Relaxed surfaces of ZnSn2CdIn4As8 (P-42m)

Miller indices refer to the conventional cell with roughly a = 6.1 Å, c = 12.1 Å. A slab's termination, or an adsorbate's site, needn't be the most stable one. Unless it was free, the lattice is the bulk crystal's, which may come from another functional.

A (110) slab (24 As, 3 Cd, 12 In, 6 Sn and 3 Zn atoms), relaxed in r2SCAN+rVV10 with the first 16 atoms held:
48
Lattice="8.5248 0 0 0 12.0197 0 0 0 25.1153" pbc="T T F"
Zn 0 0 11.452
Sn 4.262 0 11.452
As 2.127 4.492 11.452
As 6.398 4.492 11.452
Sn 0 6.01 11.452
Cd 4.262 6.01 11.452
As 2.052 10.609 11.452
As 6.473 10.609 11.452
As 0 1.41 13.504
In 2.131 2.955 13.584
In 6.394 2.955 13.584
As 0 7.528 13.58
As 4.262 7.528 13.588
In 2.131 9.065 13.584
In 6.394 9.065 13.584
As 4.262 1.41 13.663
As 2.192 4.288 6.917
As 6.333 4.288 6.917
As 2.192 10.458 6.961
As 6.332 10.458 6.961
Cd 0 5.547 7.598
Sn 4.262 5.589 7.656
Sn 0 11.628 7.663
Zn 4.262 11.593 7.718
In 2.139 3.01 9.245
In 6.386 3.01 9.245
As 4.262 1.444 9.288
As 0 7.522 9.313
As 4.262 7.583 9.295
In 2.104 9.109 9.253
In 6.42 9.109 9.253
As 0 1.474 9.45
As 2.076 4.558 15.699
As 6.449 4.558 15.699
Sn 4.262 5.998 15.735
As 2.246 10.63 15.708
As 6.278 10.63 15.708
Sn 0 11.999 15.72
Zn 4.262 0.116 15.815
Cd 0 6.221 15.934
In 2.239 2.549 17.344
In 6.286 2.549 17.344
In 2.064 8.658 17.409
In 6.461 8.658 17.409
As 0 1.304 17.975
As 4.262 7.312 18.004
As 4.262 1.148 18.069
As 0 7.426 18.319

A (103) slab (64 As, 8 Cd, 32 In, 16 Sn and 8 Zn atoms), relaxed in r2SCAN+rVV10:
128
Lattice="12.0559 0 0 0 21.714 0 0 0 27.7269" pbc="T T F"
As 10.425 5.489 7.443
As 1.548 16.066 7.392
As 8.191 15.751 7.819
Sn 11.256 3.04 7.872
As 5.404 4.67 7.892
Sn 2.277 13.617 7.974
As 1.269 20.323 8.091
As 7.304 20.384 8.062
As 4.398 9.408 8.346
As 10.491 9.658 8.322
In 2.664 18.133 8.5
In 11.781 7.357 8.608
In 8.732 18.22 8.559
In 5.792 7.186 8.673
As 9.902 14.178 8.735
Cd 8.659 0.771 8.883
Cd 2.659 0.527 9.104
As 1.567 2.939 9.075
As 7.192 3.278 9.055
As 4.695 13.522 9.109
Zn 5.669 11.23 9.345
In 11.889 15.781 9.414
Zn 0.129 10.796 9.451
In 6.212 15.688 9.597
In 3.318 4.845 9.656
In 9.032 5.056 9.691
As 4.688 17.84 10.103
As 10.714 18.009 10.206
As 1.66 6.894 10.288
Sn 6.086 20.063 10.361
Sn 0.058 20.167 10.396
As 7.654 7.134 10.47
Sn 3.167 9.023 10.625
Sn 9.164 9.247 10.584
As 4.605 0.462 10.842
As 10.542 0.56 10.795
As 7.567 11.295 10.888
As 1.725 11.185 11.117
In 9.088 13.499 11.156
In 0.141 2.588 11.307
In 3.215 13.432 11.321
In 6.106 2.609 11.356
As 1.445 15.385 11.573
As 10.647 4.67 11.763
As 4.642 4.703 11.933
As 7.494 15.444 11.891
Zn 0.097 6.587 12.234
Cd 3.041 17.436 12.175
Cd 9.065 17.502 12.197
Zn 6.124 6.652 12.376
As 7.58 19.65 12.478
As 1.585 19.653 12.504
As 10.734 8.621 12.605
As 4.697 8.636 12.72
In 9.113 0.015 12.959
In 3.16 21.704 13.006
In 6.16 10.815 13.079
In 0.046 10.795 13.156
As 10.51 12.903 13.336
As 1.572 2.06 13.439
As 7.534 2.06 13.486
As 4.603 12.919 13.479
Sn 0.031 14.962 13.735
Sn 9.1 4.135 13.81
Sn 3.072 4.152 13.917
Sn 6.059 15.038 13.992
As 1.506 6.227 14.241
As 10.631 17.082 14.248
As 7.6 6.227 14.288
As 4.482 17.098 14.391
In 0.132 19.186 14.648
In 6.074 19.206 14.57
In 9.188 8.297 14.721
In 3.085 8.271 14.768
As 10.725 21.364 15.007
As 4.706 21.38 15.122
As 7.613 10.348 15.223
As 1.552 10.351 15.249
Zn 0.096 1.635 15.351
Zn 6.125 1.7 15.493
Cd 3.037 12.498 15.529
Cd 9.069 12.565 15.552
As 10.67 3.583 15.794
As 1.466 14.557 15.836
As 4.619 3.617 15.964
As 7.473 14.615 16.154
In 0.078 5.678 16.371
In 6.169 5.699 16.42
In 9.243 16.569 16.406
In 3.06 16.502 16.57
As 7.752 18.816 16.61
As 1.539 18.705 16.839
As 4.514 7.727 16.932
As 10.632 7.825 16.885
Sn 3.136 20.754 17.143
Sn 9.194 20.978 17.102
As 1.627 1.152 17.257
Sn 6.086 9.834 17.33
As 7.688 1.393 17.438
Sn 0.059 9.938 17.366
As 4.686 11.992 17.521
As 10.716 12.161 17.624
In 3.005 3.231 18.036
In 9.346 3.442 18.071
In 0.184 14.312 18.13
In 5.862 14.22 18.313
Zn 6.157 19.205 18.276
Zn 11.697 18.77 18.382
Cd 8.687 7.76 18.623
As 10.723 16.478 18.618
As 1.164 5.009 18.672
As 7.595 5.348 18.652
Cd 2.631 7.516 18.844
As 3.874 15.822 18.992
In 5.753 0.93 19.119
In 11.82 1.1 19.054
In 2.704 11.781 19.168
In 8.692 11.867 19.227
As 4.463 20.343 19.405
As 10.426 20.593 19.381
As 7.297 9.677 19.636
As 1.276 9.616 19.665
As 11.431 3.617 19.835
Sn 8.305 16.384 19.753
Sn 5.228 5.247 19.855
As 2.163 14.25 19.908
As 4.397 2.798 20.284
As 7.576 13.935 20.335

A (102) slab (24 As, 3 Cd, 12 In, 6 Sn and 3 Zn atoms), relaxed in r2SCAN+rVV10 with the first 16 atoms held:
48
Lattice="6.0279 0 0 0 17.024 0 0 0 25.1606" pbc="T T F"
In 0 12.707 11.446
As 4.524 2.112 11.495
In 0 4.266 11.517
As 4.577 6.463 11.507
Zn 0 8.486 11.482
As 4.577 10.51 11.456
As 4.524 14.861 11.468
Sn 0 16.998 11.482
As 1.451 8.455 13.505
In 3.014 2.132 13.645
Sn 3.014 6.352 13.61
In 3.014 10.572 13.574
As 1.504 12.723 13.6
Cd 3.014 14.864 13.61
As 1.504 17.005 13.619
As 1.451 4.249 13.715
As 4.454 2.118 6.845
As 4.402 14.733 6.922
As 4.37 6.34 7.02
As 4.328 10.705 7.047
In 5.62 16.895 7.632
Sn 5.647 4.194 7.713
In 5.628 8.562 7.733
Zn 5.569 12.738 7.71
Cd 3.141 2.065 9.206
In 3.1 14.809 9.203
In 3.03 6.403 9.347
Sn 3.032 10.646 9.31
As 1.458 12.733 9.252
As 1.57 4.204 9.392
As 1.559 16.985 9.36
As 1.491 8.515 9.505
As 4.645 2.233 15.735
As 4.595 6.275 15.711
As 4.602 14.839 15.714
Zn 0.045 4.286 15.786
In 0.099 8.467 15.819
As 4.51 10.563 15.759
Sn 0.043 12.657 15.796
In 0.023 17.018 15.816
Sn 2.625 2.172 17.328
In 2.571 6.351 17.379
In 2.646 14.798 17.394
Cd 2.555 10.539 17.516
As 1.228 4.181 18.001
As 1.441 0.018 18.094
As 1.235 12.749 18.11
As 1.243 8.389 18.185

A (001) slab (16 As, 2 Cd, 8 In, 4 Sn and 2 Zn atoms), relaxed in r2SCAN+rVV10 with the first 12 atoms held:
32
Lattice="6.0279 0 0 0 12.0559 0 0 0 26.3997" pbc="T T F"
In 3.014 0 11.764
In 0 3.014 11.764
In 3.014 6.028 11.764
In 0 9.042 11.764
As 1.451 1.451 13.308
As 4.577 4.577 13.308
As 1.451 7.479 13.308
As 4.577 10.605 13.308
Zn 0 0 14.718
Sn 3.014 3.014 14.718
Zn 0 6.028 14.718
Sn 3.014 9.042 14.718
As 3.957 5.222 7.031
As 2.071 6.833 7.031
Sn 0 0 8.553
Sn 0 6.028 8.596
Cd 3.427 3.479 8.873
Cd 2.601 8.577 8.873
As 4.543 1.484 10.16
As 1.429 4.502 10.232
As 4.599 7.554 10.232
As 1.485 10.571 10.16
As 4.432 1.375 16.104
As 1.595 10.681 16.104
As 1.508 4.598 16.218
As 4.52 7.458 16.218
In 0.359 2.528 17.346
In 5.669 9.528 17.346
In 3.014 0 17.907
In 3.014 6.028 18.206
As 0.879 0.89 19.313
As 5.149 11.165 19.313
